Relaxed structures: amorphous Si40Se52Te8

A learned potential made each cell by melting and quenching, and DFT then relaxed it at 0 K.

A cell of the glass, with its volume free (52 Se, 40 Si and 8 Te atoms), relaxed in r2SCAN+rVV10:
100
Lattice="14.4111 0 0 0 14.4111 0 0 0 14.4111" pbc="T T T"
Si 10.244 12.468 0.313
Se 6.017 1.475 0.367
Si 10.19 7.99 0.355
Se 12.157 9.156 0.434
Si 1.993 6.896 0.467
Si 3.718 11.042 0.614
Se 4.217 6.801 0.707
Si 8.075 2.477 0.822
Se 5.677 10.202 1.404
Si 9.477 0.662 1.608
Se 1.941 1.714 1.616
Se 8.386 13.024 1.582
Si 11.479 11.012 1.687
Si 1.197 3.87 1.84
Se 9.59 6.6 2.036
Se 13.361 4.08 2.059
Se 0.764 7.859 2.114
Se 7.228 4.081 2.269
Si 4.513 8.429 2.278
Se 2.395 11.427 2.432
Se 13.588 11.581 2.407
Si 5.734 2.346 2.481
Si 2.425 9.213 2.977
Si 3.434 2.519 3.156
Se 12.847 0.67 3.319
Se 2.623 4.656 3.428
Si 10.62 1.027 3.668
Si 10.467 10.515 3.722
Se 8.337 9.769 3.807
Se 5.586 7.423 4.023
Se 6.685 0.999 4.101
Si 9.513 7.781 4.088
Si 13.074 12.979 4.168
Si 12.91 3.973 4.306
Te 10.447 3.448 4.372
Se 11.62 8.681 4.387
Se 3.189 1.215 5.019
Se 13.049 6.097 5.146
Se 2.257 8.975 5.221
Si 11.2 12.101 5.261
Si 4.471 8.609 5.642
Se 0.426 13.124 5.648
Te 9.638 14.036 5.565
Se 0.001 2.989 5.735
Si 5.29 1.696 5.784
Te 8.693 6.302 5.8
Se 5.071 3.976 6.251
Se 5.663 10.462 6.263
Si 13.86 4.9 6.87
Si 12.191 11.455 7.342
Se 5.715 0.151 7.441
Se 14.066 10.072 7.405
Se 8.303 2.896 7.535
Si 13.456 13.392 7.515
Se 4.351 7.47 7.633
Se 12.272 0.913 7.75
Se 1.252 6.012 7.792
Si 6.496 4.242 8.066
Si 5.505 9.363 8.252
Se 8.684 11.794 8.319
Se 12.159 4.602 8.362
Te 10.981 8.042 8.445
Si 6.941 1.544 8.773
Si 10.599 10.539 8.824
Te 7.702 8.514 9.121
Se 0.958 2.788 9.226
Si 13.278 8.838 9.165
Si 13.792 1.125 9.442
Se 0.406 13.5 9.36
Si 7.094 6.077 9.541
Se 4.28 10.875 9.497
Si 0.434 7.104 9.63
Se 5.523 3.014 9.781
Si 13.556 3.93 10.056
Se 8.952 4.958 10.335
Si 8.856 12.952 10.323
Se 7.782 0.529 10.607
Si 2.392 7.627 10.931
Se 11.065 13.227 10.889
Se 3.513 5.646 11.049
Si 11.113 10.904 11.083
Si 3.849 9.472 11.223
Se 13.205 9.988 11.225
Se 13.958 5.781 11.309
Te 12.534 2.103 11.435
Si 5.677 6.395 11.438
Se 7.734 11.798 11.936
Se 5.644 8.547 12.233
Si 8.76 5.204 12.611
Se 10.431 6.772 12.826
Te 1.303 12.331 12.865
Se 1.271 8.232 13.021
Si 9.633 11.007 12.962
Si 2.639 10.225 13.1
Se 6.601 5.377 13.284
Se 9.51 3.272 13.628
Te 3.873 13.156 13.645
Se 1.403 4.84 14.162
Se 8.547 9.492 14.312
Se 11.043 0.181 14.376

A cell of the glass, with its volume free (52 Se, 40 Si and 8 Te atoms), relaxed in r2SCAN+rVV10:
100
Lattice="14.7547 0 0 0 14.7547 0 0 0 14.7547" pbc="T T T"
Si 0.557 9.619 0.035
Se 4.178 8.907 0.229
Se 1.205 13.025 0.155
Se 7.228 1.117 0.295
Se 14.525 1.693 0.44
Se 14.137 7.683 0.394
Si 10.846 2.561 0.612
Te 13.893 11.594 0.606
Si 10.56 13.86 1.069
Si 9.219 0.983 1.414
Si 2.42 9.816 1.422
Se 10.056 11.635 1.391
Se 3.878 0.409 1.468
Se 6.48 12.195 1.627
Se 1.395 4.939 1.785
Si 2.376 12.124 1.922
Si 5.783 1.543 1.999
Se 5.04 3.711 1.96
Si 4.474 13.075 2.167
Si 0.373 6.91 2.327
Se 11.921 3.545 2.363
Si 13.675 1.969 2.577
Te 12.176 14.357 2.891
Se 8.315 5.236 3.284
Si 0.522 3.589 3.44
Te 1.978 8.489 3.45
Se 9.039 1.634 3.621
Si 6.2 4.455 3.748
Se 8.01 9.071 3.735
Si 0.288 0.459 3.939
Si 1.333 13.046 3.88
Se 13.509 6.767 3.968
Si 6.838 1.214 4.08
Se 1.964 2.05 4.325
Se 5.191 6.438 4.28
Si 7.428 6.989 4.42
Si 4.671 12.836 4.509
Se 14.672 11.393 4.564
Se 4.659 10.506 4.719
Si 14.558 5.077 5.106
Te 10.871 12.308 5.247
Se 6.121 2.919 5.448
Te 6.82 13.808 5.395
Se 2.847 13.63 5.58
Si 13.303 12.649 5.892
Se 13.938 0.099 5.983
Se 12.951 3.685 6.007
Si 8.592 9.186 5.965
Te 10.973 9.714 6.418
Se 8.108 7.046 6.602
Si 5.209 10.162 6.898
Si 1.197 5.759 6.95
Si 1.939 8.141 6.988
Se 7.395 10.632 7.324
Te 4.597 7.71 7.559
Se 2.249 3.779 7.657
Se 11.332 6.606 7.845
Se 13.696 11.568 7.887
Si 12.545 4.691 7.954
Se 4.009 11.256 8.512
Se 11.597 14.642 8.762
Se 11.256 3.125 8.931
Se 14.464 5.793 8.88
Se 0.356 0.96 9.209
Se 1.505 8.541 9.357
Si 3.653 9.171 9.447
Si 12.233 12.543 9.355
Si 1.357 4.302 9.706
Se 5.163 2.768 9.831
Se 10.168 11.675 9.807
Si 11.437 7.221 10.054
Si 13.233 0.259 10.319
Se 12.846 8.99 10.357
Se 9.408 8.12 10.553
Si 0.562 2.438 10.936
Si 10.827 9.863 10.976
Si 11.575 3.62 11.136
Se 8.107 5.037 11.112
Se 2.769 5.475 11.05
Se 13.536 12.914 11.198
Si 6.725 3.236 11.411
Se 4.74 8.68 11.401
Si 3.809 3.479 11.571
Se 12.35 5.742 11.563
Se 8.312 1.614 11.711
Si 13.138 2.044 11.881
Si 9.488 3.538 12.165
Se 2.294 1.971 12.376
Se 1.32 9.772 12.609
Si 3.57 9.871 13.002
Te 4.372 12.277 12.952
Se 8.243 12.91 13.092
Se 5.363 3.742 13.19
Se 11.213 10.269 13.178
Se 11.549 14.152 13.745
Si 9.301 11.125 14.031
Si 12.541 1.457 14.11
Se 7.535 9.664 14.072
Si 6.53 11.742 14.119
Se 9.694 4.275 14.317

A cell of the glass, with its volume free (52 Se, 40 Si and 8 Te atoms), relaxed in r2SCAN+rVV10:
100
Lattice="14.5105 0 0 0 14.5105 0 0 0 14.5105" pbc="T T T"
Si 10.745 10.163 0.181
Si 3.621 12.94 0.178
Se 12.179 1.119 0.572
Se 9.802 3.992 0.722
Se 8.745 7.001 0.667
Te 2.414 4.221 1.043
Te 1.418 8.616 1.048
Se 8.514 0.486 1.259
Se 4.895 14.476 1.315
Si 10.261 1.906 1.546
Si 13.823 9.626 1.464
Se 6.027 4.738 1.585
Se 3.732 11.166 1.624
Si 9.485 12.932 1.63
Se 7.671 11.497 1.786
Te 13.544 12.127 2.175
Se 12.966 4.823 2.451
Si 10.63 9.768 2.514
Si 9.024 7.989 2.709
Si 10.704 4.516 2.786
Si 4.093 4.751 2.802
Se 12.449 8.467 2.903
Si 4.653 12.828 2.896
Si 11.194 12.019 3.079
Se 6.818 8.281 3.392
Se 3.208 6.72 3.656
Se 10.437 2.442 3.768
Si 6.708 12.018 3.836
Se 9.619 6.124 4.037
Se 0.905 3.234 4.338
Te 2.587 13.599 4.254
Si 13.69 4.696 4.602
Se 5.649 1.656 4.765
Si 4.557 3.656 4.79
Se 7.988 13.621 4.862
Si 7.026 9.928 4.958
Se 3.105 10.148 5.193
Se 11.529 12.759 5.25
Se 14.074 6.773 5.517
Se 9.239 10.014 5.524
Si 4.016 0.472 5.827
Se 5.899 5.215 5.816
Si 3.99 6.475 5.781
Si 2.534 3.525 5.958
Si 9.442 12.239 5.967
Se 12.154 3.903 6.154
Si 4.095 8.647 6.643
Si 3.051 11.963 6.624
Si 12.534 5.978 6.944
Se 6.243 9.355 7.038
Se 4.937 13.245 6.975
Se 2.645 1.622 7.23
Se 2.486 5.394 7.234
Se 10.708 7.279 7.37
Se 1.005 12.66 7.43
Se 10.97 0.9 7.981
Se 9.176 12.13 8.223
Se 0.741 9.004 8.471
Se 8.848 3.888 8.572
Si 3.058 8.684 8.747
Se 7.147 0.605 8.811
Se 3.63 11.007 8.973
Si 9.274 14.27 9.001
Se 14.414 2.53 9.07
Si 1.319 11.118 9.094
Se 5.13 3.33 9.23
Se 13.345 5.884 9.178
Si 10.6 2.649 9.428
Si 11.289 7.06 9.562
Si 7.265 2.692 9.774
Si 12.672 3.741 9.938
Te 5.853 7.063 10.217
Se 2.391 0.592 10.835
Si 4.525 4.974 10.755
Se 2.453 5.854 10.775
Se 11.815 8.869 10.752
Se 9.996 5.859 10.968
Si 3.47 8.027 10.992
Si 0.416 1.688 11.158
Se 9.746 13.901 11.185
Te 0.441 11.548 11.385
Si 10.019 1.642 11.553
Se 13.202 0.346 11.803
Te 7.868 2.718 12.235
Si 2.114 13.27 12.19
Si 12.956 3.974 12.311
Si 11.137 7.332 12.402
Se 7.76 9.205 12.384
Se 4.233 12.455 12.537
Se 0.658 3.399 12.638
Se 4.822 3.777 12.667
Si 6.885 6.992 12.711
Si 11.917 1.928 12.941
Se 12.886 6.075 13.3
Si 9.499 8.53 13.642
Te 4.638 7.622 13.944
Se 12.788 9.581 13.891
Se 10.222 12.3 14.077
Se 1.497 13.743 14.324
Si 4.47 5.188 14.44

A cell of the glass, with its volume free (52 Se, 40 Si and 8 Te atoms), relaxed in r2SCAN+rVV10:
100
Lattice="14.6215 0 0 0 14.6215 0 0 0 14.6215" pbc="T T T"
Se 0.688 13.078 0.044
Se 10.416 2.379 0.068
Si 11.752 12.269 0.088
Si 11.817 0.65 0.431
Se 7.549 14.492 0.485
Se 13.731 5.501 0.62
Se 13.865 1.617 0.767
Si 9.458 7.493 1.003
Se 6.738 11.196 1.122
Si 11.669 5.701 1.517
Se 14.554 10.042 1.619
Te 7.03 7.417 1.671
Si 13.68 3.596 1.911
Si 1.021 12.032 2.033
Te 11.177 13.569 2.166
Se 11.091 7.692 2.542
Se 3.2 11.616 2.6
Se 11.722 4.008 3.05
Te 1.11 3.132 3.238
Se 3.746 6.315 3.238
Se 0.111 13.497 3.526
Se 5.607 3.433 3.618
Si 1.869 5.351 4.152
Te 0.047 7.03 4.221
Se 4.767 14.588 4.287
Te 11.95 10.566 4.575
Si 4.683 5.07 4.931
Si 2.936 11.56 4.908
Se 8.281 1.246 5.089
Si 6.042 1.699 5.074
Si 0.755 12.294 5.332
Se 3.221 9.411 5.69
Se 8.848 8.232 5.794
Si 14.101 10.412 5.809
Se 6.473 11.202 5.846
Si 4.785 12.784 5.756
Si 1.036 8.663 5.892
Se 2.788 4.556 6.106
Se 8.995 4.658 6.281
Se 5.599 6.439 6.544
Te 12.71 0.194 6.787
Si 8 2.663 6.87
Si 7.842 6.531 6.94
Si 10.989 11.202 6.978
Se 5.725 2.526 7.18
Se 12.073 7.251 7.233
Si 0.241 13.548 7.216
Si 10.467 8.93 7.305
Se 1.932 0.447 7.472
Se 12.458 3.813 7.83
Si 13.156 10.67 7.93
Se 1.073 7.744 8.012
Se 4.796 13.414 7.953
Si 6.246 11.663 8.087
Se 9.101 1.525 8.492
Si 13.572 8.416 8.545
Si 13.291 1.832 8.591
Se 8.25 12.278 8.934
Se 14.592 12.155 9.035
Si 0.96 1.55 9.189
Se 7.672 7.06 9.167
Si 9.433 8.52 9.371
Se 5.218 10.129 9.495
Se 2.344 3.319 9.656
Si 11.888 3.903 10.053
Si 8.544 2.655 10.39
Se 6.494 3.701 10.401
Si 8.64 10.519 10.363
Si 12.939 7.381 10.584
Se 12.27 1.755 10.661
Se 9.814 4.499 10.797
Se 2.265 6.617 11.012
Se 13.45 5.207 11.108
Se 10.756 7.755 11.115
Se 0.994 0.468 11.242
Si 6.518 10.498 11.348
Se 10.407 11.543 11.445
Se 8.599 0.731 11.65
Si 2.306 2.267 11.697
Te 2.071 10.484 12.104
Si 14.047 10.653 12.064
Se 6.218 12.585 12.262
Si 5.741 3.282 12.532
Si 1.553 8.144 12.537
Te 4.384 1.196 12.594
Se 13.797 8.262 12.644
Se 5.769 8.8 12.74
Si 2.684 5.49 12.966
Se 11.998 14 13.176
Se 1.415 3.639 13.32
Se 4.9 5.251 13.321
Si 9.791 11.494 13.631
Si 8.542 1.465 13.78
Se 9.224 9.148 13.86
Si 7.631 12.473 14.054
Se 7.334 3.337 14.153
Se 10.112 5.699 14.442
Si 13.886 11.265 14.387
Se 2.229 7.14 14.484
Si 6.992 9.264 14.602

A cell of the glass, with its volume free (52 Se, 40 Si and 8 Te atoms), relaxed in r2SCAN+rVV10:
100
Lattice="14.585 0 0 0 14.585 0 0 0 14.585" pbc="T T T"
Si 3.469 5.261 0.1
Si 4.33 10.906 0.082
Si 11.059 1.096 0.221
Se 13.735 4.324 0.441
Si 7.467 9.704 0.433
Si 5.565 4.005 0.488
Se 6.409 11.704 0.492
Si 9.206 3.779 0.717
Se 8.838 1.541 0.78
Si 1.856 8.915 0.873
Se 7.42 5.208 1.048
Se 13.373 11.087 0.968
Si 3.527 1.436 1.34
Se 3.577 13.77 1.775
Se 1.391 1.708 2.091
Si 0.751 3.917 2.052
Se 0.329 7.747 2.083
Si 9.865 9.615 2.147
Se 3.473 10.04 2.059
Se 2.55 5.3 2.238
Te 12.366 1.151 2.345
Se 5.18 2.659 2.343
Si 12.491 3.662 2.257
Se 11.491 8.034 2.366
Si 13.35 9.369 2.449
Se 10.426 4.617 2.49
Se 7.792 8.682 2.483
Se 10.239 11.609 3.208
Se 13.975 4.26 3.897
Se 13.868 10.558 4.312
Se 8.469 14.472 4.697
Se 4.422 14.488 5.205
Si 10.336 11.005 5.427
Te 5.904 10.765 5.746
Se 0.574 13.937 5.689
Se 10.934 8.858 5.836
Se 2.152 2.635 6.085
Se 8.38 3.511 6.115
Si 13.149 9.375 6.145
Se 11.362 5.648 6.234
Si 9.194 1.378 6.25
Se 11.428 1.804 6.257
Si 2.474 0.381 6.357
Se 4.155 7.166 6.409
Te 2.393 10.385 6.558
Se 11.532 12.599 6.601
Te 0.157 7.464 6.687
Si 8.361 11.209 6.661
Si 5.498 13.212 6.721
Si 7.804 13.494 6.683
Si 10.462 3.735 7.02
Si 0.811 12.142 7.181
Se 7.562 7.834 7.267
Si 5.451 8.766 7.328
Si 13.198 11.284 7.545
Si 13.157 5.75 7.679
Se 5.248 3.874 7.923
Si 3.028 3.314 8.093
Se 13.789 3.539 8.057
Se 8.542 0.383 8.221
Si 4.282 5.887 8.334
Si 8.419 9.62 8.424
Si 2.862 14.362 8.593
Se 2.122 5.299 8.763
Se 4.9 13.339 8.883
Se 10.164 3.696 9.291
Se 1.275 12.964 9.3
Se 10.192 8.57 9.403
Si 5.166 8.986 9.649
Si 12.38 3.997 9.818
Se 12.751 6.255 9.885
Si 12.925 11.21 9.913
Te 2.577 1.796 10.009
Se 6.955 10.32 10.048
Se 5.318 6.759 10.189
Se 0.178 9.889 10.294
Se 12.973 13.391 10.762
Si 11.105 10.078 10.859
Se 3.726 10.057 11.076
Te 9.378 11.857 11.364
Se 9.882 0.962 11.513
Se 13.109 2.844 11.666
Si 11.032 13.623 11.964
Se 1.108 7.082 12.346
Si 14.402 9.027 12.383
Se 3.844 14.358 12.566
Te 11.956 8.54 12.7
Si 11.153 2.389 12.81
Te 2.257 3.697 13.087
Si 4.414 9.111 13.102
Se 10.063 4.359 13.234
Se 5.965 2.696 13.254
Se 1.158 12.4 13.326
Se 6.532 8.26 13.461
Si 3.895 1.799 13.638
Si 2.834 7.485 13.849
Si 0.496 10.38 14.209
Se 11.408 13.522 14.229
Si 3.176 12.912 14.262
Se 9.614 10.272 14.567

A cell of the glass, with its volume free (52 Se, 40 Si and 8 Te atoms), relaxed in r2SCAN+rVV10:
100
Lattice="14.7342 0 0 0 14.7342 0 0 0 14.7342" pbc="T T T"
Se 4.115 7.704 0.219
Te 7.59 5.801 0.307
Se 9.415 9.298 0.376
Se 11.539 6.31 0.596
Te 5.49 14.242 0.557
Si 12.988 1.873 0.891
Si 0.512 8.254 0.928
Se 0.382 2.685 0.994
Si 9.518 7.182 1.219
Se 2.927 11.145 1.211
Si 5.313 1.923 1.251
Si 14.629 4.822 1.58
Si 2.682 8.907 1.567
Si 13.423 14.44 1.721
Se 0.911 13.977 1.9
Si 12.363 4.986 2.25
Se 11.464 2.869 2.26
Se 7.116 2.656 2.462
Si 8.614 9.653 2.517
Se 13.743 8.536 2.614
Se 3.633 2.024 2.795
Se 6.427 10.101 2.774
Se 9.91 11.431 3.123
Se 1.204 5.453 3.342
Se 9.133 7.579 3.419
Se 12.105 14.1 3.516
Se 3.322 8.554 3.729
Si 5.498 2.464 4.055
Si 14.296 6.863 4.092
Se 12.348 5.69 4.436
Se 0.614 11.302 4.491
Si 6.838 11.586 4.658
Se 5.15 4.376 5.22
Si 1.838 9.507 5.241
Te 5.674 0.347 5.362
Si 9.863 11.214 5.416
Se 9.647 0.618 5.502
Si 12.697 13.453 5.734
Se 4.679 11.885 5.772
Si 13.633 11.315 6.048
Te 11.762 9.65 6.082
Se 8.047 10.105 6.154
Te 0.397 7.713 6.31
Si 10.422 13.341 6.334
Si 7.729 0.805 6.723
Si 3.368 10.402 6.822
Se 13.843 0.355 6.864
Si 5.621 3.528 7.281
Se 7.825 2.974 7.521
Se 4.305 8.499 7.773
Se 1.202 3.993 7.979
Se 4.198 1.903 8.054
Si 14.411 11.533 8.251
Se 7.532 13.939 8.336
Se 4.889 5.281 8.545
Si 2.018 11.525 8.463
Si 9.784 13.476 8.602
Si 14.353 13.828 8.758
Si 3.245 3.748 8.983
Se 11.431 6.535 9.065
Te 2.179 13.925 9.104
Se 9.963 11.509 9.699
Se 6.183 10.856 9.799
Te 10.791 0.702 9.856
Si 4.531 9.299 9.867
Se 13.533 10.375 9.995
Si 0.783 4.755 10.079
Se 0.559 7.046 10.063
Se 2.336 10.031 10.355
Si 12.685 13.929 10.523
Si 13.176 6.425 10.557
Se 13.554 4.187 11.04
Si 11.894 11.726 11.072
Se 2.6 3.924 11.182
Si 10.507 6.678 11.159
Se 4.691 7.644 11.425
Se 6.505 4.663 11.488
Se 8.513 7.693 11.484
Se 5.393 1.146 11.567
Si 6.148 11.718 11.941
Se 10.132 4.621 12.093
Se 12.271 7.692 12.209
Se 4.124 12.803 12.159
Se 7.894 13.171 12.162
Si 3.02 10.864 12.46
Si 8.2 5.701 12.622
Si 13.28 14.732 12.696
Si 6.217 2.869 12.814
Se 0.855 0.173 12.867
Si 6.701 0.123 13.161
Si 4.497 9.122 13.193
Se 12.073 1.76 13.501
Se 6.436 10.22 13.618
Se 8.104 1.872 13.668
Se 14.523 9.74 14.05
Si 1.499 11.222 14.165
Te 0.471 6.148 14.289
Se 4.685 3.448 14.413
Se 12.961 13.036 14.435
Si 0.569 13.334 14.472
